Relaxed structures from a DFT study of a regular O atom near the interface of amorphous HfO2 on amorphous In3GaZn2O8

They can include metastable forms and reference structures, such as a clean host or a free molecule. Learned potentials proposed many of the starting structures, and made any amorphous part.

A reaction's end (Ga10HHf40In30O160Zn20, charge +1), relaxed in HSE06:
261
Lattice="11 0 0 0 11 0 0 0 26.6804" pbc="T T T"
O 4.352 5.771 0.324
In 1.724 9.243 0.275
O 5.052 0.017 0.53
Ga 0.839 4.074 0.748
O 3.484 8.283 0.722
O 10.518 5.395 0.917
In 9.645 1.822 0.95
Zn 5.068 1.883 1.087
O 0.412 7.786 1.12
O 7.029 5.311 1.432
Zn 6.914 7.404 1.424
O 7.441 9.659 1.47
O 8.868 7.357 1.579
In 9.631 9.398 1.795
In 1.903 0.938 1.945
O 0.606 2.591 1.911
O 0.718 10.204 1.923
O 1.946 5.06 1.968
In 4.852 9.518 1.966
In 3.669 6.521 2.099
Zn 7.22 0.407 2.274
In 8.901 5.275 2.339
O 3.564 2.152 2.422
Zn 5.938 4.129 2.444
Ga 0.741 6.46 2.399
O 9.243 0.41 2.481
O 6.437 2.278 2.506
O 9.173 3.214 2.765
O 5.384 7.627 2.764
O 3.121 10.406 2.949
Zn 3.022 3.815 3.263
O 2.13 7.346 3.275
O 4.604 5.036 3.448
O 5.783 10.703 3.556
O 10.509 5.958 3.658
In 1.561 9.236 3.738
Zn 4.235 0.86 3.824
Zn 7.774 2.417 3.943
O 10.28 9.101 3.897
In 10.995 3.38 3.985
O 7.91 5.645 4.226
O 0.653 1.309 4.311
In 9.956 0.121 4.518
In 5.768 6.585 4.651
In 9.24 7.393 4.661
O 1.853 3.958 4.768
O 8.023 0.671 4.943
O 7.278 8.095 4.899
In 6.634 9.939 5.329
O 3.467 1.328 5.48
O 7.076 3.09 5.647
O 9.809 3.691 5.645
O 3.849 6.894 5.732
Ga 8.099 4.654 5.821
O 1.873 9.206 5.805
In 1.524 1.23 6.242
In 2.596 5.254 6.198
O 6.314 5.482 6.314
O 4.744 9.71 6.36
O 10.686 0.039 6.534
O 9.905 7.945 6.54
Ga 3.39 8.441 6.596
Zn 5.504 3.588 6.811
Ga 4.246 0.42 6.88
In 7.624 1.442 6.926
Zn 0.319 9.183 6.979
O 7.445 10.38 7.211
O 5.566 1.571 7.383
O 3.818 4.204 7.447
O 8.792 5.339 7.43
O 1.017 5.522 7.465
In 10.547 3.99 7.665
O 2.728 0.355 7.897
O 0.836 2.288 7.927
Ga 9.148 7.072 7.919
O 9.062 2.307 8.071
Zn 6.471 6.021 8.118
O 2.953 8.101 8.403
In 10.289 0.571 8.551
O 7.548 7.578 8.727
O 6.361 4.051 8.774
O 0.527 9.757 8.895
Zn 1.416 6.677 8.982
In 7.046 9.685 9.088
O 10.4 7.024 9.272
Zn 5.418 1.318 9.384
Zn 2.102 2.029 9.382
In 4.344 4.454 9.462
In 2.651 9.924 9.488
O 4.97 10.396 9.594
O 5.32 6.397 9.714
O 9.068 10.048 9.732
O 7.276 1.224 9.75
In 8.025 3.339 9.76
O 10.018 4.245 9.785
O 3.994 2.468 9.874
O 2.699 5.609 10.197
Ga 10.523 8.773 10.259
O 10.397 1.252 10.483
In 3.747 7.329 10.664
O 1.326 7.887 10.745
O 2.32 0.497 10.806
Ga 9.781 5.906 10.772
In 6.984 7.057 10.972
O 6.639 9.086 11.128
O 1.64 2.998 11.168
O 7.986 5.272 11.158
In 8.524 0.582 11.257
O 9.149 7.661 11.305
O 3.523 9.137 11.53
In 10.612 3.059 11.621
Ga 5.137 10.113 11.563
Zn 0.657 0.373 11.729
O 8.518 2.711 11.788
In 3.596 1.978 11.903
O 10.838 9.648 12.039
In 2.03 4.823 12.079
O 5.409 0.882 12.239
O 4.004 4.053 12.161
O 10.866 5.245 12.15
O 5.268 6.768 12.429
In 1.366 8.305 12.793
Zn 8.077 4.251 12.917
O 10.844 1.467 13.133
In 9.136 8.767 13.072
O 8.172 10.729 13.084
Ga 4.981 5.128 13.227
H 2.465 0.223 13.348
O 2.246 6.444 13.443
O 2.693 1.107 13.643
O 5.302 9.786 13.576
O 6.404 4.15 13.782
O 1.15 3.876 13.937
O 10.684 7.554 13.898
Zn 5.87 7.941 13.911
O 7.722 7.673 14.033
Hf 6.334 0.426 14.208
O 9.251 4.652 14.404
Hf 0.056 5.636 14.37
Zn 9.678 0.646 14.616
O 2.22 8.732 14.702
Hf 1.042 2.048 14.755
Zn 3.865 9.794 14.909
O 4.358 5.343 14.988
O 5.248 1.962 15.088
Hf 3.059 6.895 15.391
O 0.402 10.934 15.357
O 7.976 0.444 15.454
Zn 8.336 6.749 15.552
O 4.819 8.045 15.616
O 10.311 2.396 15.664
Hf 5.844 3.927 15.759
O 1.501 5.777 15.95
O 5.628 10.674 16.043
O 2.41 2.399 16.222
O 10.042 5.999 16.253
O 7.5 2.855 16.4
Hf 9.254 3.945 16.424
O 7.002 5.465 16.366
O 3.008 10.764 16.355
Hf 1.276 9.751 16.675
Hf 4.282 1.276 16.802
O 7.648 7.949 17.052
Hf 5.828 8.928 17.218
O 4.636 3.423 17.299
O 2.44 7.82 17.281
Hf 7.814 1.009 17.367
O 10.766 8.312 17.402
O 0.106 4.096 17.602
Hf 0.631 6.442 17.703
O 9.469 10.717 17.693
Hf 1.993 3.344 17.919
O 5.915 1.281 18.241
O 8.643 4.684 18.22
O 9.237 2.101 18.308
Hf 7.095 6.028 18.343
O 5.286 7.371 18.373
Hf 9.023 8.841 18.359
O 4.503 9.866 18.523
O 7.194 10.057 18.473
O 1.247 10.689 18.479
O 3.351 1.911 18.661
O 2.164 5.185 18.747
O 0.894 2.152 19.146
Hf 10.475 0.579 19.268
O 5.978 4.805 19.292
Hf 5.23 3.001 19.424
Hf 3.597 8.142 19.381
Hf 10.052 3.696 19.459
O 10.677 5.882 19.524
O 8.338 7.211 19.5
O 1.489 7.721 19.749
O 10.003 9.505 20.016
Hf 5.874 10.691 20.026
Hf 2.487 0.688 20.077
O 6.819 2.424 20.471
O 4.507 1.035 20.699
O 9.831 1.963 20.741
O 8.697 4.518 20.732
Hf 1.526 5.79 20.667
O 3.627 6.572 20.659
O 2.711 9.718 20.721
O 5.069 9.028 20.899
O 0.642 0.195 21.017
O 4.319 3.69 21.142
O 0.482 4.011 21.055
Hf 9.294 6.356 21.156
Hf 0.705 9.085 21.2
O 7.324 10.625 21.352
O 2.308 1.935 21.707
O 0.108 6.992 21.89
Hf 7.476 3.469 21.976
Hf 0.331 2.158 22.095
O 8.036 7.623 22.1
Hf 4.405 5.494 22.23
O 6.422 5.202 22.386
O 2.27 5.648 22.551
Hf 3.907 9.138 22.594
Hf 4.154 2.148 22.65
Hf 8.212 9.537 22.664
O 1.968 8.57 22.817
O 10.226 9.408 22.803
O 4.213 0.036 23.11
O 8.874 5.387 23.082
O 6.194 2.349 23.242
O 8.879 2.636 23.282
O 4.806 7.374 23.267
O 4.043 4.047 23.629
O 0.603 0.685 23.728
O 0.426 3.255 23.826
Hf 7.273 6.59 23.802
Hf 1.358 6.879 23.838
O 8.621 10.926 24.248
O 7.292 8.652 24.266
O 3.213 1.823 24.555
Hf 9.716 4.222 24.552
Hf 7.533 1.712 24.68
Hf 10.517 10.255 24.694
O 3.759 9.204 24.841
O 6.141 0.199 24.943
O 10.943 5.918 24.913
O 5.763 5.806 24.996
O 2.819 6.315 25.053
O 0.601 8.515 25.244
Hf 4.134 0.118 25.262
Hf 1.177 1.905 25.267
O 8.044 3.511 25.496
O 8.422 6.251 25.488
Hf 3.859 4.34 25.598
Hf 4.503 7.397 25.591
Hf 7.305 9.896 26.076
O 10.858 0.572 26.202
O 10.6 3.126 26.209
O 9.309 9.155 26.217
O 2.172 3.517 26.276
Zn 6.765 4.697 26.308
O 5.278 3.184 26.384
Hf 10.036 7.116 26.363
O 2.389 0.295 26.511
O 7.956 0.964 26.634
O 6.055 8.305 26.556
